Relaxed surfaces of CsLaMgTe3 (Cmcm)

Miller indices refer to the conventional cell with roughly a = 4.6 Å, b = 16.8 Å, c = 12.3 Å. A slab's termination, or an adsorbate's site, needn't be the most stable one. Unless it was free, the lattice is the bulk crystal's, which may come from another functional.

A (001) slab (4 Cs, 4 La, 4 Mg and 12 Te atoms), relaxed in r2SCAN+rVV10:
24
Lattice="4.6767 0 0 0 16.5925 0 0 0 28.7123" pbc="T T F"
Te 2.338 9.151 8.098
Mg 0 7.783 8.508
Cs 0 12.251 8.857
Te 2.338 14.818 10.244
Te 0 6.089 10.603
La 0 0.061 11.248
La 2.338 8.163 11.333
Te 2.338 2.182 12.009
Te 0 10.31 12.05
Te 0 15.575 14.249
Mg 2.338 0.626 14.272
Cs 2.338 12.538 14.316
Cs 0 4.242 14.397
Mg 0 8.923 14.441
Te 2.338 7.278 14.464
Te 2.338 2.014 16.662
Te 0 10.478 16.704
La 0 16.459 17.379
La 2.338 8.357 17.465
Te 2.338 14.386 18.11
Te 0 6.522 18.468
Cs 2.338 3.955 19.856
Mg 2.338 16.079 20.204
Te 0 0.855 20.614

A (010) slab (6 Cs, 6 La, 6 Mg and 18 Te atoms), relaxed in r2SCAN+rVV10 with the first 14 atoms held:
36
Lattice="4.6767 0 0 0 12.3323 0 0 0 41.495" pbc="T T F"
Cs 2.338 9.249 16.486
Cs 0 3.083 16.712
Te 0 6.898 18.631
Te 0 11.601 18.631
Te 2.338 3.083 19.755
Mg 0 9.249 20.09
La 2.338 0 20.747
La 2.338 6.166 20.747
Mg 0 3.083 21.405
Te 2.338 9.249 21.74
Te 0 0.732 22.864
Te 0 5.434 22.864
Cs 0 9.249 24.783
Cs 2.338 3.083 25.009
Cs 0 9.249 8.543
Te 2.338 6.94 10.359
Te 2.338 11.559 10.359
Te 0 3.083 11.4
Mg 2.338 9.249 11.894
La 0 0.051 12.467
La 0 6.115 12.467
Mg 2.338 3.083 13.026
Te 0 9.249 13.477
Te 2.338 0.746 14.558
Te 2.338 5.42 14.558
Te 2.338 6.912 26.937
Te 2.338 11.586 26.937
Te 0 3.083 28.018
Mg 2.338 9.249 28.469
La 0 6.217 29.028
La 0 12.281 29.028
Mg 2.338 3.083 29.601
Te 0 9.249 30.095
Te 2.338 0.773 31.136
Te 2.338 5.393 31.136
Cs 0 3.083 32.952
